Relaxed structures: Pbcn V2C(010) on Im-3m Mo(110)

3 cells of V2C(010) on 10 of Mo(110), with [10-1] along [3-31]; the film is strained by +2.9% and +0.9% in the plane and −1.4% along its normal. The learned potential PET-MAD placed the film on the substrate, for up to three pairs of terminations. DFT then relaxed up to 6 Å on each side of the interface, with the rest of the substrate held and the rest of the film rigid, and the same atoms of each slab alone.

The interface (30 C, 60 Mo and 60 V atoms), relaxed in r2SCAN+rVV10:
150
Lattice="-4.5449 5.142 0 -9.0899 -5.142 0 0 0 40.32" pbc="T T F"
Mo -8.182 -3.854 7.384
Mo -11.818 -1.283 7.384
Mo -9.091 -1.283 7.384
Mo -6.364 -1.283 7.384
Mo -3.637 -1.283 7.384
Mo -10 1.288 7.384
Mo -7.273 1.288 7.384
Mo -4.546 1.288 7.384
Mo -1.819 1.288 7.384
Mo -5.455 3.859 7.384
Mo -9.999 -2.571 9.505
Mo -7.272 -2.571 9.505
Mo -4.545 -2.571 9.505
Mo -10.908 0 9.505
Mo -8.181 0 9.505
Mo -5.454 0 9.505
Mo -2.727 0 9.505
Mo 0 0 9.505
Mo -6.363 2.571 9.505
Mo -3.636 2.571 9.505
Mo -8.181 -3.857 11.73
Mo -11.817 -1.286 11.73
Mo -9.09 -1.286 11.73
Mo -6.363 -1.286 11.73
Mo -3.636 -1.286 11.73
Mo -9.999 1.285 11.73
Mo -7.272 1.285 11.73
Mo -4.545 1.285 11.73
Mo -1.818 1.285 11.73
Mo -5.454 3.856 11.73
Mo -10.002 -2.573 13.947
Mo -7.276 -2.571 13.939
Mo -8.181 -0.001 13.946
Mo -9.085 2.57 13.939
Mo -6.36 2.573 13.947
Mo -10.917 -0.001 13.959
Mo -5.445 0.001 13.959
Mo -2.724 -0.002 13.964
Mo -0.003 0.002 13.966
Mo -3.636 2.57 13.957
Mo -6.348 -1.312 16.135
Mo -10.015 1.311 16.135
Mo -8.22 -3.837 16.195
Mo -11.794 -1.295 16.169
Mo -9.077 -1.311 16.157
Mo -3.599 -1.306 16.194
Mo -7.286 1.31 16.157
Mo -4.566 1.293 16.168
Mo -1.813 1.318 16.202
Mo -5.46 3.823 16.199
Mo -8.181 -0.001 18.189
Mo -10.891 0.046 18.294
Mo -5.474 -0.048 18.293
Mo -2.66 0.158 18.325
Mo -4.611 4.981 18.321
Mo -7.252 -2.65 18.42
Mo -4.566 -2.495 18.423
Mo -3.639 2.569 18.448
Mo -6.428 2.435 18.633
Mo -9.934 -2.433 18.654
C -8.263 -2.515 20.277
C -8.099 2.496 20.275
V -7.019 -0.857 20.404
V -9.346 0.837 20.406
V -9.353 -4.217 20.49
V -11.575 -0.937 20.5
V -2.464 -0.945 20.489
V -4.785 0.919 20.499
C -3.635 2.562 20.478
V -7.007 -3.473 21.611
V -4.81 -1.688 21.613
V -9.354 -1.668 21.694
V -7.007 1.648 21.691
V -2.434 1.62 21.687
V -4.837 3.503 21.688
C -12.723 0.014 21.791
C -8.181 -0.01 21.777
C -3.638 -0.033 21.79
C -5.909 -2.581 23.093
V -9.284 -4.23 23.232
C -10.459 -2.572 23.159
V -11.623 -0.909 23.235
V -7.066 -0.918 23.21
V -2.533 -0.932 23.231
V -9.295 0.899 23.21
V -4.74 0.89 23.234
C -5.904 2.553 23.158
V -7.055 -3.465 24.518
V -9.304 -1.666 24.542
V -4.763 -1.695 24.519
V -7.059 1.648 24.542
V -2.512 1.655 24.542
V -4.761 3.467 24.542
C -10.456 0.003 24.579
C -5.906 -0.021 24.579
C -1.364 -0.009 24.581
V -9.312 -4.263 26.011
C -8.182 -2.58 25.96
V -11.595 -0.898 26.009
V -7.05 -0.898 26.009
V -2.505 -0.898 26.009
V -9.312 0.879 26.011
V -4.767 0.879 26.011
C -8.182 2.562 25.96
C -3.637 2.562 25.96
V -7.049 -3.469 27.358
V -9.31 -1.694 27.36
V -4.765 -1.694 27.36
C -12.726 -0.009 27.408
C -8.181 -0.009 27.408
C -3.636 -0.009 27.408
V -7.049 1.673 27.358
V -2.504 1.673 27.358
V -4.765 3.448 27.36
V -9.31 -4.249 28.828
C -10.454 -2.582 28.786
C -5.909 -2.582 28.786
V -11.598 -0.914 28.828
V -7.053 -0.914 28.828
V -2.508 -0.914 28.828
V -9.31 0.893 28.828
V -4.765 0.893 28.828
C -5.909 2.56 28.786
V -7.078 -3.495 30.158
V -9.288 -1.67 30.159
V -4.743 -1.67 30.159
C -10.454 -0.012 30.191
C -5.91 -0.012 30.191
C -1.365 -0.012 30.191
V -7.078 1.647 30.158
V -2.533 1.647 30.158
V -4.743 3.472 30.159
C -8.181 -2.585 31.618
C -8.181 2.557 31.618
C -3.636 2.557 31.618
V -9.409 -4.224 31.682
V -11.496 -0.945 31.681
V -6.951 -0.945 31.681
V -2.406 -0.945 31.681
V -9.409 0.918 31.682
V -4.864 0.918 31.682
V -7.037 -3.605 32.846
V -9.329 -1.561 32.841
V -4.784 -1.561 32.841
V -7.037 1.537 32.846
V -2.492 1.537 32.846
V -4.784 3.581 32.841
C -12.723 -0.013 32.992
C -8.178 -0.013 32.992
C -3.633 -0.013 32.992

The strained slab of Pbcn V2C(010) alone (30 C and 60 V atoms), relaxed in r2SCAN+rVV10:
90
Lattice="-4.5449 5.142 0 -9.0899 -5.142 0 0 0 25.92" pbc="T T F"
C -8.181 -2.579 6.729
C -8.18 2.564 6.73
C -3.636 2.563 6.729
V -9.323 -4.152 6.796
V -11.583 -1.005 6.796
V -7.038 -1.005 6.796
V -2.496 -1.003 6.794
V -9.323 0.99 6.796
V -4.776 0.988 6.794
V -6.964 -3.522 7.97
V -9.397 -1.636 7.97
V -4.853 -1.636 7.97
C -12.726 -0.007 8.022
C -8.181 -0.007 8.022
C -3.636 -0.007 8.024
V -6.963 1.62 7.969
V -2.418 1.621 7.97
V -4.853 3.507 7.969
V -9.297 -4.239 9.48
C -10.453 -2.578 9.458
C -5.908 -2.578 9.458
V -11.61 -0.918 9.479
V -7.065 -0.918 9.479
V -2.519 -0.918 9.479
V -9.296 0.903 9.48
V -4.752 0.903 9.48
C -5.908 2.564 9.457
V -7.052 -3.488 10.819
V -9.31 -1.668 10.819
V -4.765 -1.668 10.819
V -7.052 1.654 10.819
V -2.507 1.654 10.819
V -4.765 3.474 10.819
C -10.453 -0.007 10.854
C -5.908 -0.007 10.854
C -1.363 -0.007 10.854
C -8.181 -2.578 12.237
C -8.181 2.564 12.237
C -3.636 2.564 12.237
V -9.312 -4.261 12.288
V -11.595 -0.896 12.285
V -7.05 -0.896 12.285
V -2.505 -0.896 12.285
V -9.312 0.881 12.288
V -4.767 0.881 12.288
V -7.048 -3.467 13.634
V -9.309 -1.692 13.637
V -4.764 -1.692 13.637
V -7.048 1.675 13.634
V -2.503 1.675 13.634
V -4.764 3.45 13.637
C -12.725 -0.007 13.684
C -8.181 -0.007 13.684
C -3.636 -0.007 13.684
V -9.309 -4.246 15.104
C -10.453 -2.58 15.062
C -5.909 -2.58 15.062
V -11.598 -0.912 15.104
V -7.053 -0.912 15.104
V -2.508 -0.912 15.104
V -9.309 0.896 15.104
V -4.764 0.896 15.104
C -5.909 2.562 15.062
V -7.077 -3.492 16.434
V -9.287 -1.668 16.436
V -4.742 -1.668 16.436
V -7.077 1.65 16.434
V -2.532 1.65 16.434
V -4.742 3.474 16.436
C -10.454 -0.009 16.467
C -5.909 -0.009 16.467
C -1.364 -0.009 16.467
C -8.18 -2.582 17.894
C -8.18 2.56 17.894
C -3.635 2.56 17.894
V -9.409 -4.222 17.958
V -11.496 -0.942 17.958
V -6.951 -0.942 17.958
V -2.406 -0.942 17.958
V -9.409 0.92 17.958
V -4.864 0.92 17.958
V -7.036 -3.602 19.122
V -9.329 -1.559 19.117
V -4.784 -1.559 19.117
V -7.036 1.54 19.122
V -2.491 1.54 19.122
V -4.784 3.583 19.117
C -12.723 -0.011 19.269
C -8.178 -0.011 19.269
C -3.633 -0.011 19.269

The interface (30 C, 60 Mo and 60 V atoms), relaxed in r2SCAN+rVV10:
150
Lattice="-4.5449 5.142 0 -9.0899 -5.142 0 0 0 40.32" pbc="T T F"
Mo -8.182 -3.854 7.351
Mo -11.818 -1.283 7.351
Mo -9.091 -1.283 7.351
Mo -6.364 -1.283 7.351
Mo -3.637 -1.283 7.351
Mo -10 1.288 7.351
Mo -7.273 1.288 7.351
Mo -4.546 1.288 7.351
Mo -1.819 1.288 7.351
Mo -5.455 3.859 7.351
Mo -9.999 -2.571 9.472
Mo -7.272 -2.571 9.472
Mo -4.545 -2.571 9.472
Mo -10.908 0 9.472
Mo -8.181 0 9.472
Mo -5.454 0 9.472
Mo -2.727 0 9.472
Mo 0 0 9.472
Mo -6.363 2.571 9.472
Mo -3.636 2.571 9.472
Mo -8.181 -3.857 11.697
Mo -11.817 -1.286 11.697
Mo -9.09 -1.286 11.697
Mo -6.363 -1.286 11.697
Mo -3.636 -1.286 11.697
Mo -9.999 1.285 11.697
Mo -7.272 1.285 11.697
Mo -4.545 1.285 11.697
Mo -1.818 1.285 11.697
Mo -5.454 3.856 11.697
Mo -10.003 -2.57 13.915
Mo -7.277 -2.568 13.907
Mo -10.914 0.006 13.931
Mo -8.185 0.001 13.92
Mo -5.452 -0.002 13.934
Mo -2.719 -0.005 13.926
Mo -0.001 -0.001 13.934
Mo -9.083 2.563 13.905
Mo -6.362 2.577 13.909
Mo -3.633 2.569 13.918
Mo -9.095 -1.304 16.128
Mo -6.324 -1.299 16.095
Mo -10.034 1.301 16.123
Mo -7.29 1.328 16.135
Mo -4.552 1.283 16.11
Mo -5.43 3.829 16.14
Mo -8.198 -3.816 16.151
Mo -11.808 -1.314 16.162
Mo -3.615 -1.325 16.162
Mo -1.844 1.304 16.159
Mo -8.153 0.049 18.169
Mo -5.447 -0.011 18.244
Mo -9.081 -5.028 18.259
Mo -10.95 -0.066 18.303
Mo -2.72 -0.059 18.278
Mo -7.259 -2.441 18.38
Mo -3.668 2.507 18.399
Mo -6.293 2.593 18.465
Mo -9.98 -2.536 18.589
Mo -9.122 2.489 18.59
C -7.834 2.821 20.216
C -8.06 -2.524 20.264
C -3.151 2.767 20.335
V -8.926 -0.705 20.379
V -6.979 0.967 20.412
V -2.218 1.039 20.417
V -4.277 -0.554 20.459
V -11.42 0.976 20.482
V -4.309 4.382 20.479
V -6.719 -1.536 21.63
C -5.634 0.178 21.708
V -8.993 1.853 21.716
V -4.499 1.863 21.68
V -6.73 3.612 21.694
V -9.005 -3.322 21.777
V -11.246 -1.514 21.775
C -1.039 0.142 21.755
C -10.113 0.174 21.754
C -5.603 -2.396 23.104
V -8.961 -0.756 23.104
V -4.477 -0.73 23.111
V -11.29 1.085 23.126
V -6.743 1.069 23.107
V -2.221 1.062 23.108
C -5.601 2.725 23.13
V -4.428 4.37 23.126
C -10.131 -2.418 23.171
C -12.406 0.157 24.53
C -7.867 0.166 24.525
C -3.328 0.154 24.523
V -9.022 -3.321 24.59
V -11.248 -1.511 24.592
V -6.716 -1.509 24.56
V -9.025 1.834 24.566
V -4.477 1.827 24.572
V -6.714 3.63 24.567
V -8.997 -0.732 25.911
V -4.452 -0.732 25.911
V -11.282 1.048 25.911
V -6.737 1.048 25.911
V -2.192 1.048 25.911
V -4.452 4.41 25.911
C -7.865 -2.413 25.959
C -7.865 2.729 25.959
C -3.321 2.729 25.959
C -10.139 0.158 27.339
C -5.594 0.158 27.339
C -1.049 0.158 27.339
V -9.007 -3.302 27.387
V -11.269 -1.525 27.39
V -6.724 -1.525 27.39
V -9.007 1.84 27.387
V -4.462 1.84 27.387
V -6.724 3.617 27.39
V -8.999 -0.741 28.72
V -4.454 -0.741 28.72
V -11.278 1.054 28.718
V -6.733 1.054 28.718
V -2.188 1.054 28.718
V -4.454 4.401 28.72
C -10.138 -2.416 28.783
C -5.593 -2.416 28.783
C -5.593 2.726 28.783
C -12.413 0.155 30.132
C -7.868 0.155 30.132
C -3.323 0.155 30.132
V -9.003 -3.316 30.198
V -11.278 -1.514 30.193
V -6.734 -1.514 30.193
V -9.003 1.826 30.198
V -4.458 1.826 30.198
V -6.734 3.628 30.193
C -7.863 -2.419 31.637
V -8.988 -0.729 31.571
V -4.443 -0.729 31.571
V -11.286 1.033 31.566
V -6.741 1.033 31.566
V -2.196 1.033 31.566
C -7.863 2.723 31.637
C -3.318 2.723 31.637
V -4.443 4.413 31.571
V -9.2 -3.327 32.811
V -11.062 -1.517 32.806
V -6.517 -1.517 32.806
V -9.2 1.815 32.811
V -4.655 1.815 32.811
V -6.517 3.625 32.806
C -10.137 0.153 32.997
C -5.592 0.153 32.997
C -1.047 0.153 32.997

The strained slab of Pbcn V2C(010) alone (30 C and 60 V atoms), relaxed in r2SCAN+rVV10:
90
Lattice="-4.5449 5.142 0 -9.0899 -5.142 0 0 0 25.92" pbc="T T F"
C -7.864 -2.406 6.664
C -7.864 2.736 6.664
C -3.319 2.736 6.664
V -8.837 -0.796 6.816
V -4.292 -0.796 6.816
V -11.435 1.126 6.817
V -6.89 1.126 6.817
V -2.345 1.126 6.817
V -4.292 4.346 6.816
C -10.136 0.165 7.976
C -5.591 0.165 7.976
C -1.046 0.165 7.976
V -9.014 -3.304 8.063
V -11.258 -1.509 8.063
V -6.713 -1.509 8.063
V -9.014 1.838 8.063
V -4.469 1.839 8.063
V -6.713 3.633 8.063
V -8.988 -0.72 9.407
V -4.443 -0.72 9.407
V -11.284 1.05 9.407
V -6.739 1.05 9.407
V -2.194 1.05 9.407
V -4.443 4.422 9.407
C -10.136 -2.406 9.475
C -5.591 -2.406 9.475
C -5.591 2.736 9.475
C -12.409 0.165 10.84
C -7.864 0.165 10.84
C -3.319 0.165 10.84
V -9.013 -3.308 10.885
V -11.259 -1.504 10.886
V -6.714 -1.504 10.886
V -9.013 1.834 10.885
V -4.468 1.834 10.885
V -6.714 3.638 10.886
V -8.994 -0.725 12.223
V -4.449 -0.725 12.223
V -11.279 1.055 12.223
V -6.734 1.055 12.223
V -2.189 1.055 12.223
V -4.449 4.417 12.223
C -7.862 -2.406 12.27
C -7.862 2.736 12.27
C -3.317 2.736 12.27
V -9.004 -3.295 13.699
V -11.266 -1.518 13.701
V -6.721 -1.518 13.701
C -10.135 0.164 13.651
C -5.591 0.164 13.651
C -1.046 0.164 13.651
V -9.004 1.847 13.699
V -4.459 1.847 13.699
V -6.721 3.624 13.701
V -8.996 -0.734 15.031
V -4.451 -0.734 15.031
V -11.275 1.061 15.029
V -6.73 1.061 15.029
V -2.185 1.061 15.029
V -4.451 4.408 15.031
C -10.135 -2.409 15.095
C -5.59 -2.409 15.095
C -5.59 2.733 15.095
C -12.41 0.162 16.443
C -7.865 0.162 16.443
C -3.32 0.162 16.443
V -9 -3.31 16.509
V -11.275 -1.507 16.504
V -6.73 -1.507 16.504
V -9 1.832 16.509
V -4.455 1.832 16.509
V -6.73 3.635 16.504
C -7.86 -2.412 17.948
V -8.985 -0.722 17.883
V -4.44 -0.722 17.883
V -11.283 1.04 17.877
V -6.738 1.04 17.877
V -2.193 1.04 17.877
C -7.86 2.73 17.948
C -3.314 2.73 17.948
V -4.44 4.42 17.883
V -9.197 -3.32 19.122
V -11.058 -1.51 19.118
V -6.513 -1.51 19.118
V -9.197 1.822 19.122
V -4.652 1.822 19.122
V -6.513 3.632 19.118
C -10.133 0.16 19.309
C -5.589 0.16 19.309
C -1.044 0.16 19.309
